Relaxed structures: I-42d CdSiAs2(110) on P-4m2 Si3Ge(210) [diamond structure (310)]

2 cells of CdSiAs2(110) on 2 of Si3Ge(210), with [1-10] along [1-20]; the film is strained by +3.7% and +0.7% in the plane and −1.1% along its normal. The learned potential PET-MAD placed the film on the substrate, for up to three pairs of terminations. DFT then relaxed up to 6 Å on each side of the interface, with the rest of the substrate held and the rest of the film rigid, and the same atoms of each slab alone.

The interface (44 As, 22 Cd, 26 Ge, 12 H and 100 Si atoms), relaxed in r2SCAN+rVV10:
204
Lattice="0 8.6493 0 -10.9919 0 0 0 0 60.48" pbc="T T F"
H -8.513 3.709 7.438
H -3.017 3.709 7.438
H -6.966 5.462 7.87
H -1.47 5.462 7.87
H -10.45 6.645 8.324
H -4.954 6.645 8.324
H -9.943 2.549 8.408
H -4.447 2.549 8.408
H -6.067 0.759 8.519
H -0.571 0.759 8.519
Si -7.999 4.6 8.507
Si -2.503 4.6 8.507
H -7.453 8.232 9.209
H -1.957 8.232 9.209
Ge -10.886 1.829 9.361
Ge -5.39 1.829 9.361
Si -9.601 6.06 9.403
Si -4.105 6.06 9.403
Si -6.899 3.449 10.236
Si -1.403 3.449 10.236
Si -8.303 7.753 10.331
Si -2.807 7.753 10.331
Si -9.597 0.883 11.123
Si -4.101 0.883 11.123
Ge -5.496 5.164 11.116
Ge 0 5.164 11.116
Si -8.243 2.6 11.975
Si -2.747 2.6 11.975
Si -6.894 6.901 11.998
Si -1.398 6.901 11.998
Ge -5.507 0.002 12.844
Ge -0.011 0.002 12.844
Si -9.581 4.33 12.849
Si -4.085 4.33 12.849
Si -6.907 1.734 13.71
Si -1.411 1.734 13.71
Si -8.24 6.053 13.723
Si -2.744 6.053 13.723
Ge -5.496 3.46 14.578
Ge 0 3.46 14.578
Si -9.591 7.784 14.578
Si -4.095 7.784 14.578
Si -8.244 0.865 15.443
Si -2.748 0.865 15.443
Si -6.897 5.19 15.443
Si -1.401 5.19 15.443
Si -9.591 2.595 16.308
Si -4.095 2.595 16.308
Ge -5.496 6.919 16.308
Ge 0 6.919 16.308
Si -6.897 0 17.173
Si -1.401 0 17.173
Si -8.244 4.325 17.173
Si -2.748 4.325 17.173
Ge -5.496 1.73 18.038
Ge 0 1.73 18.038
Si -9.591 6.054 18.038
Si -4.095 6.054 18.038
Si -6.897 3.46 18.902
Si -1.401 3.46 18.902
Si -8.244 7.784 18.902
Si -2.748 7.784 18.902
Si -9.591 0.865 19.767
Si -4.095 0.865 19.767
Ge -5.496 5.19 19.767
Ge 0 5.19 19.767
Si -8.244 2.595 20.632
Si -2.748 2.595 20.632
Si -6.897 6.919 20.632
Si -1.401 6.919 20.632
Ge -5.496 0 21.497
Ge 0 0 21.497
Si -9.591 4.325 21.497
Si -4.095 4.325 21.497
Si -6.897 1.73 22.362
Si -1.401 1.73 22.362
Si -8.244 6.054 22.362
Si -2.748 6.054 22.362
Ge -5.496 3.46 23.227
Ge 0 3.46 23.227
Si -9.591 7.784 23.227
Si -4.095 7.784 23.227
Si -8.244 0.865 24.092
Si -2.748 0.865 24.092
Si -6.897 5.19 24.092
Si -1.401 5.19 24.092
Si -9.591 2.595 24.957
Si -4.095 2.595 24.957
Ge -5.496 6.919 24.957
Ge 0 6.919 24.957
Si -2.763 4.349 25.809
Si -8.266 4.358 25.794
Si -6.904 8.633 25.846
Si -1.4 8.641 25.823
Ge -10.97 1.721 26.687
Ge -5.501 1.718 26.699
Si -4.143 6.043 26.724
Si -9.608 6.065 26.729
Si -6.9 3.505 27.472
Si -1.344 3.506 27.475
Si -2.744 7.731 27.529
Si -8.255 7.785 27.612
Si -4.054 0.812 28.399
Si -9.544 0.933 28.449
Ge -5.542 5.156 28.499
Ge -0.011 5.227 28.504
Si -2.759 2.667 29.1
Si -8.184 2.716 29.227
Si -1.502 6.899 29.332
Si -6.993 6.848 29.411
Ge -0.117 8.648 29.982
Ge -5.573 8.621 30.074
Si -4.048 4.291 30.163
Si -9.581 4.344 30.278
Si -1.476 1.767 30.796
Si -6.869 1.742 30.861
Si -8.424 6.184 31.276
Cd -2.715 6.013 31.445
As -5.066 2.975 31.82
As -10.76 3.031 31.938
As -10.074 7.707 31.938
As -4.419 7.995 32.17
Si -3.272 1.417 32.292
Cd -8.782 1.234 32.405
As -7.461 5.992 33.539
Si -6.054 7.876 33.97
Si -0.701 3.436 34.107
Cd -6.033 3.847 34.082
As -2.011 5.432 34.088
Cd -0.623 7.736 34.107
As -1.986 1.451 34.246
As -7.195 1.302 34.447
As -10.106 3.388 35.888
As -4.716 7.596 35.908
Cd -8.751 5.721 35.996
Si -8.798 1.372 36.138
Si -3.291 5.697 36.086
Cd -3.548 1.321 36.318
As -4.66 3.745 36.296
As -10.124 8.039 36.285
As -7.408 1.578 38.019
As -1.912 5.903 38.019
Si -6.064 3.558 38.183
Cd -0.564 3.569 38.179
Cd -6.06 7.894 38.179
Si -0.569 7.883 38.183
As -1.895 1.222 38.351
As -7.391 5.546 38.351
As -4.645 3.383 40.079
As -10.141 7.707 40.079
Si -3.316 1.397 40.243
Si -8.812 5.721 40.243
Cd -8.809 1.404 40.255
Cd -3.313 5.729 40.255
As -10.152 3.739 40.411
As -4.656 8.064 40.411
As -1.912 1.578 42.147
As -7.408 5.903 42.147
Cd -6.06 3.569 42.307
Si -0.569 3.558 42.311
Si -6.064 7.883 42.311
Cd -0.564 7.894 42.307
As -7.391 1.222 42.479
As -1.895 5.546 42.479
As -10.141 3.383 44.207
As -4.645 7.707 44.207
Si -8.812 1.397 44.371
Cd -3.313 1.404 44.383
Cd -8.809 5.729 44.383
Si -3.316 5.721 44.371
As -4.656 3.739 44.539
As -10.152 8.064 44.539
As -7.408 1.578 46.276
As -1.912 5.903 46.276
Si -6.064 3.558 46.439
Cd -0.564 3.569 46.435
Cd -6.06 7.894 46.435
Si -0.569 7.883 46.439
As -1.895 1.222 46.608
As -7.391 5.546 46.608
As -4.644 3.392 48.342
As -10.14 7.717 48.342
Cd -8.806 1.434 48.507
Si -3.33 1.388 48.48
Si -8.826 5.712 48.48
Cd -3.309 5.758 48.507
As -10.183 3.742 48.669
As -4.687 8.067 48.669
As -1.925 1.561 50.367
As -7.421 5.886 50.367
Cd -5.999 3.623 50.635
Si -0.603 3.554 50.595
Si -6.099 7.879 50.595
Cd -0.503 7.948 50.635
As -7.388 1.268 50.777
As -1.891 5.593 50.777
Si -9.269 1.209 52.159
Cd -3.77 1.458 52.236
Si -3.773 5.534 52.159
Cd -9.266 5.783 52.236
As -10.39 3.274 52.612
As -4.894 7.599 52.612
As -4.834 3.764 53.065
As -10.33 8.088 53.065

The strained slab of I-42d CdSiAs2(110) alone (44 As, 22 Cd and 22 Si atoms), relaxed in r2SCAN+rVV10:
88
Lattice="0 8.6493 0 -10.9919 0 0 0 0 34.56" pbc="T T F"
As -4.848 3.349 6.514
As -10.344 7.676 6.513
As -10.368 3.87 6.987
As -4.873 8.193 6.984
Cd -9.289 1.338 7.344
Cd -3.793 5.661 7.343
Si -3.767 1.612 7.473
Si -9.261 5.94 7.473
As -1.87 1.552 8.819
As -7.365 5.877 8.819
Cd -6.01 3.502 8.945
Cd -0.514 7.827 8.945
Si -0.585 3.59 8.999
Si -6.08 7.915 8.998
As -7.421 1.238 9.217
As -1.925 5.563 9.216
As -10.169 3.391 10.919
As -4.674 7.715 10.919
Si -8.822 1.418 11.109
Cd -3.315 1.38 11.094
Cd -8.81 5.705 11.094
Si -3.326 5.742 11.109
As -4.652 3.747 11.237
As -10.148 8.072 11.237
As -7.403 1.583 12.989
As -1.907 5.908 12.989
Cd -0.559 3.574 13.149
Cd -6.055 7.899 13.149
Si -6.06 3.563 13.153
Si -0.564 7.888 13.153
As -1.89 1.227 13.321
As -7.386 5.551 13.321
As -4.641 3.388 15.048
As -10.136 7.712 15.048
Cd -8.805 1.409 15.225
Si -3.311 1.402 15.213
Si -8.807 5.726 15.213
Cd -3.309 5.734 15.225
As -10.147 3.744 15.381
As -4.651 8.069 15.381
As -1.907 1.583 17.117
As -7.403 5.908 17.117
Cd -6.055 3.574 17.277
Si -0.564 3.563 17.281
Si -6.06 7.888 17.281
Cd -0.559 7.899 17.277
As -7.386 1.227 17.449
As -1.89 5.551 17.449
As -10.136 3.388 19.177
As -4.641 7.712 19.177
Si -8.807 1.402 19.341
Si -3.311 5.726 19.341
Cd -3.309 1.409 19.353
Cd -8.805 5.734 19.353
As -4.651 3.744 19.509
As -10.147 8.069 19.509
As -7.403 1.583 21.245
As -1.907 5.908 21.245
Si -6.06 3.563 21.409
Cd -0.559 3.574 21.405
Cd -6.055 7.899 21.405
Si -0.564 7.888 21.409
As -1.89 1.227 21.577
As -7.386 5.551 21.577
As -4.639 3.397 23.312
As -10.136 7.722 23.312
Cd -8.801 1.439 23.476
Si -3.326 1.393 23.45
Si -8.822 5.717 23.45
Cd -3.305 5.763 23.476
As -10.178 3.747 23.639
As -4.683 8.072 23.639
As -1.921 1.566 25.336
As -7.417 5.891 25.336
Cd -5.994 3.628 25.605
Si -0.598 3.559 25.564
Si -6.094 7.884 25.564
Cd -0.498 7.953 25.605
As -7.383 1.273 25.746
As -1.887 5.598 25.746
Si -9.264 1.214 27.129
Si -3.768 5.539 27.129
Cd -3.765 1.463 27.206
Cd -9.261 5.788 27.206
As -10.385 3.279 27.582
As -4.889 7.604 27.582
As -4.829 3.769 28.035
As -10.325 8.093 28.035
